Relaxed structures: amorphous As21In17Se53Te9

A learned potential made each cell by melting and quenching, and DFT then relaxed it at 0 K.

A cell of the glass, with its volume free (As21In17Se53Te9), relaxed in r2SCAN+rVV10:
100
Lattice="14.208 0 0 0 14.208 0 0 0 14.208" pbc="T T T"
As 0.174 2.437 0.159
Se 1.485 12.154 0.261
Se 6.107 11.362 0.768
Se 7.134 5.304 0.966
In 3.629 10.272 1.016
Se 0.902 4.576 1.082
Se 9.188 8.787 1.321
As 10.158 6.606 1.442
Se 1.13 8.951 1.547
Se 7.61 1.467 1.68
Se 4.838 7.841 1.785
Se 12.147 11.462 1.769
Se 11.17 0.607 1.907
Se 3.86 0.269 1.997
Te 11.479 3.098 2.048
Se 12.399 7.023 2.189
Se 8.888 12.309 2.416
Te 4.252 4.403 2.858
In 7.25 8.116 2.963
As 0.748 11.205 2.976
As 6.575 12.13 3.089
As 9.143 0.356 3.208
In 5.508 1.841 3.297
As 1.641 3.894 3.287
In 11.842 9.322 3.271
Se 3.127 10.941 3.673
Se 0.864 13.742 3.803
As 3.179 13.421 4.093
Te 1.365 6.306 4.384
As 12.593 3.353 4.535
Se 7.659 6.095 4.483
Se 6.68 10.195 4.478
Se 14 9.77 4.828
Se 10.158 8.606 5.123
Se 10.443 4.079 5.23
In 5.224 5.882 5.198
Se 12.721 1.055 5.371
Se 10.826 12.315 5.548
Se 6.168 1.547 5.814
Se 4.303 8.297 5.966
Te 7.197 13.457 6.028
Se 13.93 5.794 6.277
Se 2.497 1.846 6.384
In 12.084 7.601 6.629
As 10.892 0.199 6.829
In 13.123 11.484 6.804
Se 1.342 12.526 6.806
In 9.753 10.349 7.226
Se 4.928 4.371 7.285
As 2.544 3.993 7.421
In 0.348 0.925 7.615
As 10.524 3.845 7.632
As 2.899 7.157 7.581
Te 5.121 12.218 7.572
Se 8.197 4.354 7.656
Se 7.965 8.328 7.676
Se 1.309 8.877 8.008
In 5.685 9.451 8.315
Se 12.072 9.636 8.383
Se 12.384 13.646 8.521
Se 11.303 5.939 8.662
Se 13.626 3.111 8.839
As 2.291 12.025 8.996
Se 8.919 12.218 9.006
Se 5.871 1.268 9.359
In 8.857 6.663 9.552
Se 4.254 7.591 9.574
Se 2.01 0.114 9.75
In 7.738 2.997 9.895
Te 2.905 4.148 10.113
In 6.391 12.931 10.259
In 1.924 8.743 10.567
As 8.769 10.373 10.602
Se 0.692 11.178 10.623
Se 10.138 2.473 10.724
As 0.766 2.636 10.717
Se 6.414 10.24 10.935
Se 7.077 5.335 11.03
As 4.317 1.496 11.407
Se 10.016 8.121 11.567
Se 0.729 6.917 11.977
Te 11.732 11.629 12.035
Se 4.369 13.227 12.081
In 1.084 13.603 12.196
Se 8.231 13.601 12.288
Te 12.497 0.044 12.433
Se 13.399 3.462 12.387
Se 3.642 9.108 12.753
As 9.101 11.472 12.809
Se 9.683 2.337 13.048
Te 10.93 6.206 13.048
Se 5.857 2.24 13.087
In 8.528 4.629 13.107
Se 4.14 5.425 13.122
Se 2.181 1.518 13.433
As 2.471 7.095 13.634
As 0.598 10.057 13.672
As 5.858 6.92 13.925
As 12.344 10.021 14.101
In 6.11 13.966 14.087

A cell of the glass, with its volume free (As21In17Se53Te9), relaxed in r2SCAN+rVV10:
100
Lattice="14.1889 0 0 0 14.1889 0 0 0 14.1889" pbc="T T T"
Se 4.95 6.091 0.025
Se 8.545 10.18 0.178
In 3.88 2.983 0.537
In 7.593 4.543 0.65
Se 4.721 9.689 0.679
Se 8.649 13.563 0.73
Se 2.032 1.131 0.789
As 11.64 5.265 0.834
As 12.37 11.973 0.928
Se 12.445 9.595 1.208
Se 6.316 2.263 1.439
As 6.635 11.176 1.551
Se 9.907 3.779 1.819
Te 1.469 7.391 1.846
Se 13.418 4.346 2.107
As 10.241 12.405 2.146
Te 1.829 12.05 2.235
As 4.196 6.745 2.268
Se 4.229 12.898 2.445
Se 3.586 4.496 2.944
Se 7.052 6.009 2.875
Se 13.483 0.75 2.997
Te 10.983 0.474 3.327
Se 1.706 9.642 3.302
Se 7.466 9.938 3.388
Se 11.301 7.388 3.526
In 6.022 3.592 3.696
In 9.484 5.593 3.799
Se 1.379 7.049 4.343
In 13.128 5.707 4.429
As 0.422 13.27 4.391
Se 7.796 13.743 4.367
Se 11.996 11.122 4.65
In 4.189 13.482 5.015
Se 1.97 0.663 5.069
Se 8.067 3.369 5.342
Se 11.491 3.432 5.357
Se 0.947 3.977 5.38
In 9.926 12.638 5.517
Se 5.2 1.665 5.669
In 6.283 10.208 5.768
Se 6.035 7.567 5.9
As 7.497 1.158 6.141
As 13.512 2.41 6.225
Se 9.496 6.576 6.386
As 4.292 6.235 6.807
Se 4.501 11.701 6.806
Se 8.787 10.572 6.859
Se 1.208 10.972 6.864
Se 13.093 6.812 6.994
Te 12.881 10.716 6.992
As 12.896 13.498 7.416
Se 10.647 0.009 7.527
Se 2.511 7.598 7.517
In 11.428 4.893 7.591
As 7.914 5.494 7.844
In 0.923 5.303 7.931
Se 13.357 3.132 8.522
Te 3.092 3.399 8.493
As 5.063 5.036 8.939
As 10.055 8.432 9.008
As 8.652 11.866 8.953
Se 9.443 3.983 9.074
Se 3.179 13.982 9.413
Te 7.603 7.562 9.565
Se 13.476 13.538 9.643
In 1.502 11.882 9.688
Se 6.996 1.12 9.769
Se 6.631 10.923 9.779
Se 14.128 9.613 10.019
Se 3.655 10.153 10.214
Se 10.23 10.518 10.235
In 2.208 7.901 10.3
In 5.503 13.205 10.337
Se 0.53 5.871 10.531
Se 11.426 7.072 10.458
Se 4.338 6.218 10.88
Te 10.065 0.899 11.064
In 2.409 4.112 11.299
Se 0.666 2.058 11.571
In 9.907 5.182 11.6
As 7.692 1.48 12.034
In 2.809 0.434 12.129
Se 4.466 2.535 12.17
Se 7.586 3.92 12.168
As 13.947 9.853 12.41
As 7.8 8.51 12.507
Se 1.197 12.527 12.478
In 3.31 10.971 12.72
As 11.54 12.274 12.838
Se 11.896 4.05 12.92
Se 5.029 13.025 12.933
As 5.25 8.188 13.017
As 8.956 12.194 12.974
Te 11.815 8.445 13.083
Se 1.778 8.608 13.072
Te 11.686 0.678 13.293
Se 8.879 6.778 13.685
As 0.417 2.666 13.934
Se 1.828 4.671 13.918

A cell of the glass, with its volume free (As21In17Se53Te9), relaxed in r2SCAN+rVV10:
100
Lattice="14.1954 0 0 0 14.1954 0 0 0 14.1954" pbc="T T T"
As 13.054 7.102 0.133
Se 5.132 7.574 0.063
In 6.138 0.13 0.244
Se 7.996 4.611 0.447
Se 1.065 6.117 0.547
Se 7.906 10.018 0.532
Se 11.426 10.191 0.562
Se 4.044 3.986 0.762
In 7.876 7.29 0.75
Se 4.686 11.833 0.803
As 0.128 4.127 1.537
In 11.447 12.76 1.541
Se 11.018 1.375 1.591
In 10.256 4.875 1.91
Se 10.251 7.449 2.473
Se 6.545 1.385 2.647
Se 3.134 9.281 2.707
As 5.269 10.424 2.68
As 2.744 3.728 2.751
In 7.007 4.09 2.871
Se 13.843 9.042 2.855
As 1.216 10.811 2.88
Se 2.129 0.302 3.022
Se 9.136 12.467 2.977
Se 6.736 6.85 3.216
Se 3.289 6.001 3.323
In 9.081 1 3.419
As 13.977 0.672 3.47
Se 13.332 4.954 3.575
Se 13.04 12.665 3.687
In 0.83 6.936 3.902
Se 9.4 3.704 4.061
As 8.825 7.124 4.412
Se 5.438 11.964 4.479
In 3.085 12.963 4.839
Se 8.41 9.399 4.917
As 4.012 2.592 4.971
Se 5.853 4.08 5.37
As 9.196 12.309 5.441
Se 1.26 11.202 5.526
Se 13.996 1.192 5.798
Se 9.792 0.416 5.911
Se 5.061 8.421 5.922
In 3.856 5.947 6.099
Te 11.943 7.614 6.073
Se 2.396 3.674 6.275
Se 11.171 11.21 6.298
Se 1.328 7.176 6.504
In 2.738 9.352 6.595
As 5.444 1.169 6.729
Te 11.453 4.901 6.7
In 12.425 13.542 6.782
Se 3.939 13.473 7.345
In 9.342 9.094 7.399
Se 7.818 6.703 7.575
Se 9.018 3.105 8.121
Te 13.61 4.029 8.146
Se 7.341 10.749 8.198
As 2.072 0.408 8.513
Te 12.888 8.357 8.541
Se 5.07 2.502 8.572
In 5.836 8.424 8.587
Te 0.472 12.448 8.584
Se 4.584 5.973 8.797
Se 11.565 0.396 9.032
As 9.243 5.318 9.006
Se 3.721 10.142 9.018
Se 7.622 14.079 9.205
As 2.359 6.401 9.562
Se 10.61 8.418 9.64
Se 2.172 4.071 10.209
As 8.022 11.933 10.255
In 5.316 0.539 10.46
Se 12.58 3.985 10.493
As 13.139 13.578 10.516
In 8.514 2.285 10.592
Se 11.981 11.484 10.711
Se 2.774 14.172 10.757
Se 8.242 4.951 11.108
Se 6.646 8.312 11.161
Te 2.803 9.719 11.379
Se 5.941 12.097 11.441
As 0.43 4.467 11.83
As 2.92 7.172 11.847
Te 10.836 1.537 12.017
As 5.323 6.534 12.097
Se 13.563 7.86 12.132
Se 6.381 2.037 12.344
In 13.168 10.392 12.737
Se 9.789 7.426 13.002
Se 0.856 2.412 13.066
As 3.32 2.5 13.051
As 9.659 9.803 13.093
In 5.669 10.043 13.147
Se 3.512 0.345 14.002
Te 12.121 4.588 13.984
Te 0.961 11.865 14.023
Se 8.606 13.384 13.955
As 9.255 1.486 14.098
Se 13.418 13.701 14.178

A cell of the glass, with its volume free (As21In17Se53Te9), relaxed in r2SCAN+rVV10:
100
Lattice="14.2739 0 0 0 14.2739 0 0 0 14.2739" pbc="T T T"
Se 4.969 6.21 0.23
Se 0.196 3.579 0.281
Se 11.091 5.708 0.441
In 5.187 8.81 0.375
Se 11.578 14.17 0.422
Se 2.43 8.757 0.563
In 10.536 8.268 0.807
Se 3.364 12.203 0.786
Se 6.666 0.413 0.98
As 13.95 14.06 1.012
As 13.453 5.644 1.1
Se 7.934 8.728 1.14
As 2.817 6.4 1.263
As 8.455 11.081 1.38
In 4.094 0.337 1.732
Se 10.854 10.785 1.738
Se 0.035 1.974 2.011
Se 4.328 3.158 2.242
Se 9.945 2.586 2.349
In 7.106 2.765 2.3
Se 5.26 10.263 2.691
Se 13.972 9.433 2.793
Se 7.219 5.421 2.973
In 9.891 5.099 3.123
In 2.661 9.338 3.173
Se 13.205 5.063 3.395
Se 10.217 7.706 3.539
Se 3.217 6.837 3.638
Te 13.319 13.466 3.585
In 12.712 7.527 4.145
As 6.334 8.587 4.135
Se 3.341 0.183 4.273
Se 9.734 13.496 4.331
As 3.921 2.555 4.522
As 13.969 10.989 4.637
Se 1.715 3.456 4.687
Se 7.017 1.793 4.859
In 9.784 1.857 4.945
Se 2.016 11.056 5.023
Se 8.094 10.152 5.053
In 0.764 1.038 5.202
In 7.155 4.361 5.388
Se 9.785 4.516 5.769
Se 12.569 2.173 5.852
Se 4.866 8.968 6.009
Se 5.923 12.801 6.144
Te 9.529 8.493 6.536
As 9.85 12.768 6.543
Te 4.672 5.06 6.665
Se 12.743 7.638 6.737
Te 0.199 5.685 6.81
As 6.314 10.68 6.989
Se 12.34 12.879 7.026
Te 9.552 0.826 7.804
Te 1.351 0.436 7.935
As 12.278 0.887 7.867
As 6.262 6.571 8.065
Se 3.994 11.502 8.142
Te 1.867 7.597 8.21
Se 5.468 1.632 8.411
As 2.107 2.929 8.494
Se 7.588 4.473 8.565
Te 0.263 11.066 8.701
Se 9.802 9.725 8.785
In 5.652 13.374 8.964
As 9.654 5.675 9.109
Se 10.905 3.59 9.226
In 13.221 4.785 9.209
As 7.613 10.152 9.783
Se 7.964 12.513 9.79
As 2.99 5.934 9.95
As 3.76 1.847 10.02
Te 2.621 10.229 9.967
Se 5.113 7.177 10.061
Se 0.818 3.493 10.419
In 13.721 12.46 10.908
Se 12.608 6.508 11.043
As 0.135 8.05 10.98
Se 11.144 13.009 10.983
In 7.162 4.223 11.315
Se 8.914 6.187 11.33
Se 7.927 1.637 11.385
Se 4.595 3.572 11.633
Se 0.283 0.492 11.717
Se 5.076 13.249 11.791
Se 2.086 6.92 11.97
In 12.073 0.905 12.243
As 7.913 9.644 12.235
Se 5.564 9.863 12.317
Se 11.006 3.245 12.528
Se 11.218 9.155 12.556
In 5.655 1.292 12.919
As 2.886 13.207 12.927
As 13.547 8.881 13.246
Se 14.115 11.211 13.289
Se 8.463 11.845 13.294
In 11.272 11.755 13.42
As 9.094 2.177 13.496
Se 2.946 1.213 13.765
Se 7.703 4.055 14.05

A cell of the glass, with its volume free (As21In17Se53Te9), relaxed in r2SCAN+rVV10:
100
Lattice="14.2296 0 0 0 14.2296 0 0 0 14.2296" pbc="T T T"
Se 8.753 1.293 0.096
Se 9.324 11.935 0.103
Se 10.933 8.565 0.203
Se 2.132 13.499 0.18
Se 12.237 0.735 0.297
In 7.135 3.327 0.346
As 3.497 7.684 0.513
Se 4.935 1.862 0.973
As 13.101 9.556 1.034
In 1.442 4.4 1.414
As 9.489 5.885 1.49
Se 7.582 8.736 1.712
Se 5.379 11.929 1.883
Se 11.189 4.23 2.018
Te 0.308 6.838 2.097
Se 1.495 10.697 2.101
In 9.591 10.308 2.234
As 1.093 13.086 2.326
Se 0.122 2.354 2.391
As 7.299 13.251 2.414
Se 7.559 4.761 2.603
Se 3.726 4.151 2.798
Se 4.154 7.999 2.776
Se 12.078 10.316 3.102
In 6.158 9.867 3.721
Se 6.287 0.781 3.786
In 2.314 1.966 3.761
Se 9.927 1.005 3.879
Se 2.819 13.696 3.934
In 9.503 3.547 4.044
Se 8.246 11.765 4.121
Te 11.605 7.437 4.191
In 2.417 9.619 4.36
Te 1.017 6.977 4.817
As 3.224 5.363 4.876
Se 6.635 7.43 4.93
As 8.089 0.579 5.368
Se 11.226 5.107 5.484
Se 9.954 8.958 5.454
Se 12.206 13.337 5.508
Se 4.467 10.534 5.656
Se 1.852 3.574 5.873
As 12.893 1.381 5.985
Te 5.907 4.314 6.06
Se 0.971 11.217 6.236
As 12.99 10.31 6.345
Se 8.023 2.867 6.4
As 8.391 7.381 6.467
Se 4.784 0.277 6.673
In 3.971 2.649 7.262
Se 9.926 11.572 7.519
Se 0.376 0.986 7.587
Se 11.139 1.95 7.604
Se 2.519 7.206 7.651
Se 13.096 8.252 7.676
As 12.236 12.311 7.676
As 5.434 8.321 7.898
Se 7.689 9.197 7.938
In 11.046 4.712 8.123
Se 6.668 12.288 8.233
As 2.484 10.683 8.271
As 8.848 13.483 8.521
As 5.001 14.024 8.978
Se 10.122 7.029 9.25
Se 13.462 4.654 9.427
In 3.493 5.485 9.435
Se 5.972 6.39 9.505
As 11.654 8.805 9.526
In 13.112 1.991 9.554
Se 3.001 2.968 9.614
As 0.949 7.661 9.657
Se 4.699 9.758 9.749
Te 2.739 12.924 9.674
Te 7.026 2.164 10.084
Te 8.898 4.256 10.102
Se 0.986 10.071 10.063
In 6.939 11.123 10.661
Se 9.331 12.696 10.753
Se 10.869 1.833 11.269
Se 14.173 0.343 11.385
As 12.111 5.474 11.392
Se 2.476 6.81 11.458
Te 13.078 7.906 11.624
In 5.207 7.898 11.71
In 7.857 0.237 12.111
Te 5.602 3.904 12.108
Se 7.722 9.081 12.07
As 11.97 14.095 12.271
Se 5.843 12.77 12.412
As 10.749 10.488 12.965
As 3.966 1.973 13.051
Se 1.941 3.414 13.19
Se 13.107 4.614 13.338
Se 9.059 5.142 13.451
Se 4.123 9.677 13.535
Se 12.912 11.371 13.671
In 10.885 3.051 13.766
Se 5.402 6.24 13.885
In 0.544 1.265 14.051
In 6.715 10.579 14.142
